Relaxed structures from a DFT study of Ga on Ir's site at the intrinsic stacking fault on (111) in Ir (Fm-3m)

They can include metastable forms and reference structures, such as a clean host or a free molecule. Learned potentials proposed many of the starting structures, and made any amorphous part.

A guest at one site (GaIr131), relaxed in r2SCAN:
132
Lattice="8.1569 -4.7094 0 0 9.4187 0 0 0 24.4309" pbc="T T T"
Ir 5.437 -3.138 2.215
Ir 1.359 -0.785 2.215
Ir 4.081 -0.786 2.218
Ir 6.796 -0.785 2.215
Ir 0 1.57 2.215
Ir 2.719 1.57 2.215
Ir 5.439 1.571 2.215
Ir 1.359 3.927 2.218
Ir 4.08 3.924 2.215
Ir 6.795 3.923 2.218
Ir 0.001 6.278 2.215
Ir 2.718 6.278 2.215
Ir 6.798 -3.926 4.433
Ir 2.719 -1.568 4.433
Ir 5.442 -1.572 4.443
Ir 1.359 0.785 4.441
Ir 4.077 0.784 4.433
Ir 6.797 0.785 4.434
Ir 0.001 3.139 4.433
Ir 2.718 3.139 4.433
Ir 5.434 3.137 4.443
Ir 1.359 5.499 4.443
Ir 4.078 5.494 4.434
Ir 0 7.85 4.433
Ir 6.79 -2.351 6.652
Ir 0.001 0.001 6.663
Ir 2.718 0.001 6.663
Ir 5.436 0.003 6.661
Ir 8.155 -0.003 6.661
Ir 1.359 2.354 6.663
Ir 4.086 2.359 6.652
Ir 6.801 2.355 6.661
Ir 2.721 4.706 6.661
Ir 5.44 4.713 6.661
Ir 1.359 7.056 6.652
Ir 4.075 7.064 6.661
Ir 5.44 -3.136 8.876
Ir 1.359 -0.784 8.879
Ir 4.07 -0.78 8.879
Ir 6.795 -0.788 8.876
Ir 0.001 1.569 8.879
Ir 2.718 1.569 8.879
Ir 5.436 1.573 8.876
Ir 1.359 3.914 8.879
Ir 4.081 3.921 8.876
Ir 6.806 3.93 8.879
Ir 0.004 6.279 8.876
Ir 2.715 6.279 8.876
Ir 2.728 -1.567 11.088
Ir 5.439 -1.571 11.09
Ga 1.359 0.785 11.114
Ir 4.081 0.776 11.088
Ir 6.797 0.785 11.089
Ir 0.007 3.146 11.088
Ir 2.712 3.146 11.088
Ir 5.437 3.139 11.09
Ir 8.148 3.142 11.088
Ir 1.359 5.496 11.09
Ir 4.078 5.494 11.089
Ir 6.795 5.485 11.088
Ir 5.44 -3.141 13.334
Ir 8.146 -3.133 13.319
Ir 4.074 -0.782 13.331
Ir 6.799 -0.786 13.334
Ir 2.73 1.576 13.319
Ir 5.436 1.569 13.334
Ir 1.359 3.92 13.331
Ir 4.076 3.923 13.334
Ir 6.802 3.927 13.331
Ir 0 6.282 13.334
Ir 2.719 6.282 13.334
Ir 1.359 8.622 13.319
Ir 2.721 -1.568 15.547
Ir 5.439 -1.57 15.549
Ir 1.359 0.785 15.527
Ir 4.077 0.782 15.547
Ir 6.797 0.785 15.547
Ir 0.003 3.14 15.547
Ir 2.716 3.14 15.547
Ir 5.437 3.139 15.549
Ir 8.155 3.142 15.547
Ir 1.359 5.496 15.549
Ir 4.078 5.494 15.547
Ir 6.798 5.492 15.547
Ir 4.078 -2.354 17.76
Ir 6.797 -2.355 17.763
Ir 0.002 0.001 17.759
Ir 2.717 0.001 17.759
Ir 5.437 0 17.76
Ir 1.359 2.352 17.759
Ir 4.079 2.355 17.763
Ir 6.798 2.356 17.76
Ir 0 4.708 17.76
Ir 2.719 4.708 17.76
Ir 5.439 4.71 17.76
Ir 1.359 7.064 17.763
Ir 5.438 -3.139 19.985
Ir 1.359 -0.784 19.987
Ir 4.078 -0.785 19.985
Ir 6.797 -0.785 19.985
Ir 0.001 1.569 19.987
Ir 2.718 1.569 19.987
Ir 5.438 1.57 19.985
Ir 1.359 3.924 19.985
Ir 4.079 3.925 19.985
Ir 6.798 3.925 19.985
Ir 0 6.279 19.985
Ir 2.719 6.279 19.985
Ir 6.797 -3.925 22.206
Ir 2.719 -1.57 22.206
Ir 5.437 -1.569 22.206
Ir 1.359 0.785 22.206
Ir 4.079 0.785 22.206
Ir 6.797 0.785 22.204
Ir 0 3.14 22.206
Ir 2.719 3.14 22.206
Ir 5.439 3.14 22.206
Ir 1.359 5.493 22.206
Ir 4.078 5.494 22.204
Ir 0 7.849 22.206
Ir 4.078 -2.355 24.427
Ir 6.797 -2.355 24.427
Ir 0.001 0.001 24.424
Ir 2.718 0.001 24.424
Ir 5.438 0 24.427
Ir 1.359 2.353 24.424
Ir 4.079 2.355 24.427
Ir 6.797 2.355 24.427
Ir 0 4.709 24.427
Ir 2.719 4.709 24.427
Ir 5.438 4.709 24.427
Ir 1.359 7.064 24.427

A guest at one site (GaIr131), relaxed in r2SCAN:
132
Lattice="8.1569 -4.7094 0 0 9.4187 0 0 0 24.4309" pbc="T T T"
Ir 5.438 -3.14 2.215
Ir 1.358 -0.785 2.212
Ir 4.08 -0.785 2.212
Ir 6.802 -0.787 2.223
Ir -0.001 1.569 2.212
Ir 2.719 1.57 2.218
Ir 5.439 1.569 2.212
Ir 1.36 3.926 2.212
Ir 4.078 3.926 2.212
Ir 6.793 3.922 2.223
Ir 0 6.279 2.215
Ir 2.719 6.284 2.223
Ir 6.8 -3.921 4.437
Ir 5.434 -1.569 4.437
Ir 8.153 -1.568 4.428
Ir 1.361 0.786 4.434
Ir 4.077 0.786 4.434
Ir 6.795 0.788 4.437
Ir 2.719 3.138 4.434
Ir 5.442 3.142 4.428
Ir 1.358 5.49 4.437
Ir 4.08 5.49 4.437
Ir 0.004 7.85 4.437
Ir 2.719 7.845 4.428
Ir 6.796 -2.351 6.661
Ir 0.006 0.003 6.666
Ir 2.719 -0.006 6.652
Ir 5.432 0.003 6.666
Ir 8.153 -0.001 6.661
Ir 1.355 2.357 6.652
Ir 4.083 2.357 6.652
Ir 6.798 2.358 6.661
Ir 2.719 4.703 6.666
Ir 5.441 4.709 6.661
Ir 1.362 7.061 6.661
Ir 4.076 7.061 6.661
Ir 5.438 -3.14 8.874
Ir 1.365 -0.779 8.876
Ir 4.073 -0.779 8.876
Ir 6.798 -0.785 8.877
Ir 0.008 1.571 8.876
Ga 2.719 1.57 8.873
Ir 5.43 1.571 8.876
Ir 1.362 3.917 8.876
Ir 4.076 3.917 8.876
Ir 6.797 3.924 8.877
Ir 0 6.279 8.874
Ir 2.719 6.28 8.877
Ir 6.798 -3.926 11.088
Ir 2.719 -1.563 11.084
Ir 5.439 -1.568 11.088
Ir 1.359 0.785 11.086
Ir 4.079 0.785 11.086
Ir 6.796 0.784 11.088
Ir 0.006 3.136 11.084
Ir 2.719 3.14 11.086
Ir 5.432 3.136 11.084
Ir 1.361 5.494 11.088
Ir 4.077 5.494 11.088
Ir -0.001 7.851 11.088
Ir 5.438 -3.14 13.333
Ir 8.155 -3.139 13.334
Ir 4.079 -0.787 13.334
Ir 6.796 -0.784 13.337
Ir 2.719 1.57 13.315
Ir 5.44 1.57 13.334
Ir 1.358 3.926 13.334
Ir 4.08 3.926 13.334
Ir 6.799 3.925 13.337
Ir 0 6.279 13.333
Ir 2.719 6.278 13.337
Ir 1.359 8.632 13.334
Ir 6.798 -3.923 15.546
Ir 5.436 -1.57 15.546
Ir 1.361 0.786 15.545
Ir 4.077 0.786 15.545
Ir 6.797 0.786 15.546
Ir 2.719 3.138 15.545
Ir 1.359 5.493 15.546
Ir 4.079 5.493 15.546
Ir 0.002 7.849 15.546
Ir 2.719 -1.57 15.552
Ir 0 3.14 15.552
Ir 5.438 3.14 15.552
Ir 4.078 -2.353 17.762
Ir 6.799 -2.355 17.762
Ir 0 0 17.761
Ir 2.719 0.001 17.762
Ir 5.438 0 17.761
Ir 1.361 2.354 17.762
Ir 4.077 2.354 17.762
Ir 6.796 2.355 17.762
Ir 0.001 4.708 17.762
Ir 2.719 4.709 17.761
Ir 5.437 4.708 17.762
Ir 1.36 7.065 17.762
Ir 5.438 -3.14 19.984
Ir 1.36 -0.786 19.986
Ir 4.078 -0.786 19.986
Ir 6.796 -0.784 19.987
Ir -0.001 1.57 19.986
Ir 2.719 1.57 19.987
Ir 5.439 1.57 19.986
Ir 1.359 3.925 19.986
Ir 4.079 3.925 19.986
Ir 6.799 3.925 19.987
Ir 0 6.279 19.984
Ir 2.719 6.278 19.987
Ir 6.798 -3.925 22.207
Ir 2.719 -1.57 22.207
Ir 5.438 -1.569 22.207
Ir 1.36 0.785 22.203
Ir 4.078 0.785 22.203
Ir 6.797 0.785 22.207
Ir 0 3.14 22.207
Ir 2.719 3.139 22.203
Ir 5.438 3.14 22.207
Ir 1.36 5.494 22.207
Ir 4.078 5.494 22.207
Ir 0 7.849 22.207
Ir 4.078 -2.355 24.426
Ir 6.797 -2.354 24.426
Ir -0.001 0 24.428
Ir 2.719 0 24.426
Ir 5.439 0 24.428
Ir 1.36 2.354 24.426
Ir 4.078 2.354 24.426
Ir 6.798 2.355 24.426
Ir -0.001 4.71 24.426
Ir 2.719 4.71 24.428
Ir 5.438 4.71 24.426
Ir 1.36 7.063 24.426

A guest at one site (GaIr131), relaxed in r2SCAN:
132
Lattice="8.1569 -4.7094 0 0 9.4187 0 0 0 24.4309" pbc="T T T"
Ir 4.082 -2.357 0.003
Ir 0 0 -0.002
Ir 4.075 2.353 0.003
Ir 0 4.713 0.003
Ir 5.435 -3.138 2.208
Ir 1.358 -0.784 2.214
Ir 4.076 -0.781 2.217
Ir 6.795 -0.789 2.217
Ir 0 1.568 2.214
Ir 2.722 1.572 2.208
Ir 5.443 1.57 2.217
Ir 1.362 3.92 2.217
Ir 4.081 3.929 2.217
Ir 6.799 3.925 2.214
Ir 0 6.276 2.208
Ir 2.714 6.279 2.217
Ir 6.795 -3.923 4.428
Ir 2.714 -1.567 4.441
Ir 5.434 -1.571 4.436
Ir 1.362 0.786 4.428
Ir 4.079 0.789 4.436
Ir 6.801 0.782 4.436
Ir 0 3.134 4.441
Ir 2.723 3.138 4.436
Ir 5.443 3.143 4.441
Ir 1.356 5.492 4.436
Ir 4.078 5.498 4.436
Ir 0 7.846 4.428
Ir 4.078 -2.354 6.659
Ir 6.799 -2.358 6.659
Ga 0 0 6.651
Ir 2.715 0 6.659
Ir 5.438 0 6.659
Ir 1.358 2.351 6.659
Ir 4.079 2.355 6.659
Ir 6.799 2.358 6.659
Ir 0 4.709 6.659
Ir 2.719 4.709 6.659
Ir 5.441 4.71 6.659
Ir 1.358 7.067 6.659
Ir 5.443 -3.143 8.866
Ir 1.357 -0.783 8.879
Ir 4.078 -0.789 8.872
Ir 6.801 -0.783 8.872
Ir 0 1.567 8.879
Ir 2.714 1.567 8.866
Ir 5.435 1.572 8.872
Ir 1.356 3.926 8.872
Ir 4.079 3.92 8.872
Ir 6.8 3.926 8.879
Ir 0 6.285 8.866
Ir 2.722 6.281 8.872
Ir 6.796 -3.924 11.093
Ir 2.72 -1.57 11.096
Ir 5.442 -1.57 11.085
Ir 1.361 0.786 11.093
Ir 4.076 0.782 11.085
Ir 6.796 0.788 11.085
Ir 0 3.141 11.096
Ir 2.715 3.14 11.085
Ir 5.437 3.139 11.096
Ir 1.361 5.498 11.085
Ir 4.08 5.491 11.085
Ir 0 7.847 11.093
Ir 5.436 -3.139 13.337
Ir 1.362 -0.786 13.335
Ir 4.076 -0.785 13.332
Ir 6.799 -0.787 13.332
Ir 0 1.572 13.335
Ir 2.721 1.571 13.337
Ir 5.439 1.572 13.332
Ir 1.358 3.922 13.332
Ir 4.081 3.924 13.332
Ir 6.795 3.923 13.335
Ir 0 6.277 13.337
Ir 2.718 6.282 13.332
Ir 6.798 -3.925 15.547
Ir 2.72 -1.57 15.549
Ir 5.439 -1.569 15.546
Ir 1.359 0.785 15.547
Ir 4.078 0.784 15.546
Ir 6.797 0.786 15.546
Ir 0 3.141 15.549
Ir 2.718 3.14 15.546
Ir 5.437 3.139 15.549
Ir 1.36 5.495 15.546
Ir 4.079 5.493 15.546
Ir 0 7.849 15.547
Ir 4.078 -2.354 17.764
Ir 6.797 -2.355 17.762
Ir 0 0 17.762
Ir 2.719 0 17.762
Ir 5.438 0 17.761
Ir 1.36 2.354 17.762
Ir 4.079 2.355 17.764
Ir 6.798 2.355 17.762
Ir 0 4.709 17.764
Ir 2.719 4.709 17.761
Ir 5.438 4.71 17.762
Ir 1.359 7.064 17.762
Ir 5.438 -3.139 19.987
Ir 1.359 -0.785 19.983
Ir 4.079 -0.785 19.987
Ir 6.797 -0.785 19.987
Ir 0 1.569 19.983
Ir 2.719 1.57 19.987
Ir 5.438 1.569 19.987
Ir 1.36 3.925 19.987
Ir 4.078 3.924 19.987
Ir 6.798 3.925 19.983
Ir 0 6.279 19.987
Ir 2.719 6.279 19.987
Ir 6.798 -3.925 22.206
Ir 2.719 -1.57 22.207
Ir 5.437 -1.569 22.206
Ir 1.359 0.784 22.206
Ir 4.079 0.786 22.206
Ir 6.798 0.784 22.206
Ir 0 3.14 22.207
Ir 2.72 3.14 22.206
Ir 5.438 3.139 22.207
Ir 1.359 5.493 22.206
Ir 4.078 5.495 22.206
Ir 0 7.85 22.206
Ir 6.798 -2.354 24.422
Ir 2.719 -0.001 24.422
Ir 5.438 0 24.425
Ir 1.359 2.355 24.422
Ir 6.797 2.355 24.422
Ir 2.719 4.709 24.425
Ir 5.438 4.709 24.422
Ir 1.36 7.064 24.422

A guest at one site (GaIr131), relaxed in r2SCAN:
132
Lattice="8.1569 -4.7094 0 0 9.4187 0 0 0 24.4309" pbc="T T T"
Ir 0.006 0.004 0.002
Ir 5.432 0.004 0.002
Ir 2.719 4.702 0.002
Ir 5.438 -3.14 2.215
Ir 1.362 -0.781 2.215
Ir 4.076 -0.781 2.215
Ir 6.798 -0.785 2.215
Ir 0.004 1.57 2.215
Ga 2.719 1.57 2.217
Ir 5.434 1.57 2.215
Ir 1.361 3.921 2.215
Ir 4.076 3.921 2.215
Ir 6.797 3.924 2.215
Ir 0 6.279 2.215
Ir 2.719 6.279 2.215
Ir 2.719 -1.563 4.428
Ir 5.442 -1.569 4.434
Ir 1.358 0.784 4.441
Ir 4.08 0.784 4.441
Ir 6.798 0.781 4.434
Ir 0.006 3.136 4.428
Ir 2.719 3.142 4.441
Ir 5.432 3.136 4.428
Ir 8.153 3.141 4.434
Ir 1.362 5.497 4.434
Ir 4.076 5.497 4.434
Ir 6.796 5.49 4.434
Ir 6.801 -2.359 6.657
Ir 4.081 -2.35 6.657
Ir 2.719 0.001 6.659
Ir 5.441 -0.002 6.667
Ir 1.36 2.354 6.659
Ir 4.078 2.354 6.659
Ir 6.794 2.35 6.657
Ir 0.005 4.709 6.657
Ir 2.719 4.713 6.667
Ir 5.432 4.709 6.657
Ir 8.153 4.707 6.667
Ir 1.357 7.069 6.657
Ir 5.438 -3.14 8.874
Ir 1.36 -0.785 8.878
Ir 4.078 -0.785 8.878
Ir 6.795 -0.783 8.866
Ir 0 1.571 8.878
Ir 2.719 1.57 8.87
Ir 5.438 1.571 8.878
Ir 1.359 3.924 8.878
Ir 4.079 3.924 8.878
Ir 6.8 3.926 8.866
Ir 0 6.279 8.874
Ir 2.719 6.276 8.866
Ir 6.797 -3.925 11.088
Ir 2.719 -1.57 11.086
Ir 5.439 -1.57 11.088
Ir 1.36 0.785 11.087
Ir 4.078 0.785 11.087
Ir 6.798 0.784 11.088
Ir 0 3.139 11.086
Ir 2.719 3.139 11.087
Ir 5.438 3.139 11.086
Ir 1.36 5.495 11.088
Ir 4.078 5.495 11.088
Ir -0.001 7.849 11.088
Ir 5.438 -3.14 13.331
Ir 1.359 -0.785 13.334
Ir 4.079 -0.785 13.334
Ir 6.797 -0.784 13.335
Ir -0.001 1.569 13.334
Ir 2.719 1.57 13.332
Ir 5.439 1.569 13.334
Ir 1.36 3.925 13.334
Ir 4.078 3.925 13.334
Ir 6.798 3.925 13.335
Ir 0 6.279 13.331
Ir 2.719 6.278 13.335
Ir 6.797 -3.925 15.549
Ir 2.719 -1.571 15.547
Ir 5.439 -1.57 15.549
Ir 1.361 0.786 15.544
Ir 4.077 0.786 15.544
Ir 6.798 0.784 15.549
Ir -0.001 3.14 15.547
Ir 2.719 3.138 15.544
Ir 5.439 3.14 15.547
Ir 1.36 5.495 15.549
Ir 4.078 5.495 15.549
Ir -0.001 7.849 15.549
Ir 4.078 -2.355 17.762
Ir 6.797 -2.354 17.762
Ir 0 0 17.764
Ir 2.719 0 17.762
Ir 5.438 0 17.764
Ir 1.36 2.354 17.762
Ir 4.078 2.354 17.762
Ir 6.798 2.355 17.762
Ir -0.001 4.709 17.762
Ir 2.719 4.71 17.764
Ir 5.439 4.709 17.762
Ir 1.36 7.064 17.762
Ir 5.438 -3.14 19.985
Ir 1.359 -0.785 19.982
Ir 4.079 -0.785 19.982
Ir 6.801 -0.787 19.994
Ir 0 1.569 19.982
Ir 2.719 1.57 19.99
Ir 5.438 1.569 19.982
Ir 1.36 3.925 19.982
Ir 4.078 3.925 19.982
Ir 6.794 3.923 19.994
Ir 0 6.279 19.985
Ir 2.719 6.283 19.994
Ir 6.801 -3.92 22.208
Ir 5.432 -1.569 22.208
Ir 8.153 -1.568 22.198
Ir 1.361 0.786 22.206
Ir 4.077 0.786 22.206
Ir 6.794 0.789 22.208
Ir 2.719 3.138 22.206
Ir 5.442 3.142 22.198
Ir 1.357 5.489 22.208
Ir 4.08 5.489 22.208
Ir 0.005 7.85 22.208
Ir 2.719 7.845 22.198
Ir 6.797 -2.351 24.427
Ir 2.719 -0.002 24.421
Ir 8.153 -0.002 24.427
Ir 1.358 2.356 24.421
Ir 4.08 2.356 24.421
Ir 6.798 2.359 24.427
Ir 5.441 4.708 24.427
Ir 1.363 7.062 24.427
Ir 4.075 7.062 24.427

A guest at one site (GaIr131), relaxed in r2SCAN:
132
Lattice="8.1569 -4.7094 0 0 9.4187 0 0 0 24.4309" pbc="T T T"
Ir 5.444 -3.143 2.208
Ir 1.36 -0.785 2.221
Ir 4.078 -0.789 2.214
Ir 6.801 -0.783 2.214
Ir 0 1.571 2.221
Ir 2.713 1.566 2.208
Ir 5.434 1.572 2.214
Ir 1.356 3.927 2.214
Ir 4.078 3.92 2.214
Ir 6.797 3.924 2.221
Ir 0 6.286 2.208
Ir 2.723 6.281 2.214
Ir 6.799 -3.925 4.435
Ir 2.724 -1.573 4.443
Ir 5.443 -1.571 4.433
Ir 1.358 0.784 4.435
Ir 4.075 0.781 4.433
Ir 6.795 0.79 4.433
Ir 0 3.145 4.443
Ir 2.714 3.139 4.433
Ir 5.433 3.137 4.443
Ir 1.361 5.499 4.433
Ir 4.082 5.49 4.433
Ir 0 7.85 4.435
Ir 4.074 -2.352 6.651
Ir 6.797 -2.355 6.662
Ir 0 0 6.655
Ir 2.719 0 6.662
Ir 5.438 0 6.659
Ir 1.36 2.355 6.662
Ir 4.083 2.357 6.651
Ir 6.798 2.354 6.662
Ir 0 4.704 6.651
Ir 2.719 4.709 6.659
Ir 5.438 4.71 6.662
Ir 1.359 7.064 6.662
Ir 5.437 -3.139 8.871
Ir 1.359 -0.785 8.874
Ir 4.079 -0.786 8.874
Ir 6.798 -0.784 8.874
Ir 0 1.569 8.874
Ir 2.72 1.571 8.871
Ir 5.437 1.57 8.874
Ir 1.359 3.925 8.874
Ir 4.078 3.924 8.874
Ir 6.798 3.925 8.874
Ir 0 6.278 8.871
Ir 2.72 6.279 8.874
Ir 6.798 -3.925 11.089
Ir 2.718 -1.569 11.086
Ir 5.438 -1.57 11.087
Ir 1.359 0.784 11.089
Ir 4.078 0.785 11.087
Ir 6.798 0.785 11.087
Ir 0 3.139 11.086
Ir 2.719 3.139 11.087
Ir 5.439 3.14 11.086
Ir 1.359 5.494 11.087
Ir 4.079 5.494 11.087
Ir 0 7.85 11.089
Ir 5.439 -3.14 13.335
Ir 1.359 -0.784 13.332
Ir 4.078 -0.785 13.335
Ir 6.798 -0.785 13.335
Ir 0 1.569 13.332
Ir 2.718 1.569 13.335
Ir 5.438 1.57 13.335
Ir 1.359 3.924 13.335
Ir 4.079 3.924 13.335
Ir 6.798 3.925 13.332
Ir 0 6.28 13.335
Ir 2.719 6.279 13.335
Ir 6.798 -3.925 15.547
Ir 2.72 -1.571 15.55
Ir 5.437 -1.57 15.547
Ir 1.359 0.785 15.547
Ir 4.079 0.786 15.547
Ir 6.798 0.784 15.547
Ir 0 3.141 15.55
Ir 2.72 3.14 15.547
Ir 5.437 3.139 15.55
Ir 1.359 5.493 15.547
Ir 4.078 5.495 15.547
Ir 0 7.849 15.547
Ir 4.083 -2.357 17.77
Ir 6.798 -2.354 17.759
Ir 0 0 17.766
Ir 2.719 0 17.759
Ir 5.438 0 17.762
Ir 1.359 2.355 17.759
Ir 4.074 2.352 17.77
Ir 6.797 2.355 17.759
Ir 0 4.715 17.77
Ir 2.719 4.709 17.762
Ir 5.438 4.709 17.759
Ir 1.36 7.064 17.759
Ir 5.433 -3.137 19.979
Ir 1.358 -0.784 19.986
Ir 4.075 -0.781 19.988
Ir 6.795 -0.79 19.988
Ir 0 1.568 19.986
Ir 2.724 1.573 19.979
Ir 5.443 1.571 19.988
Ir 1.361 3.92 19.988
Ir 4.082 3.929 19.988
Ir 6.799 3.925 19.986
Ir 0 6.273 19.979
Ir 2.714 6.28 19.988
Ir 6.797 -3.924 22.2
Ir 2.713 -1.566 22.213
Ir 5.434 -1.572 22.207
Ir 1.36 0.785 22.2
Ir 4.078 0.789 22.207
Ir 6.801 0.783 22.207
Ir 0 3.133 22.213
Ir 2.723 3.137 22.207
Ir 5.444 3.143 22.213
Ir 1.356 5.492 22.207
Ir 4.078 5.499 22.207
Ir 0 7.848 22.2
Ir 4.078 -2.355 24.426
Ir 6.8 -2.358 24.426
Ga 0 0 24.426
Ir 2.715 0 24.426
Ir 5.438 0 24.426
Ir 1.357 2.351 24.426
Ir 4.078 2.355 24.426
Ir 6.8 2.358 24.426
Ir 0 4.709 24.426
Ir 2.719 4.709 24.426
Ir 5.442 4.709 24.426
Ir 1.357 7.068 24.426
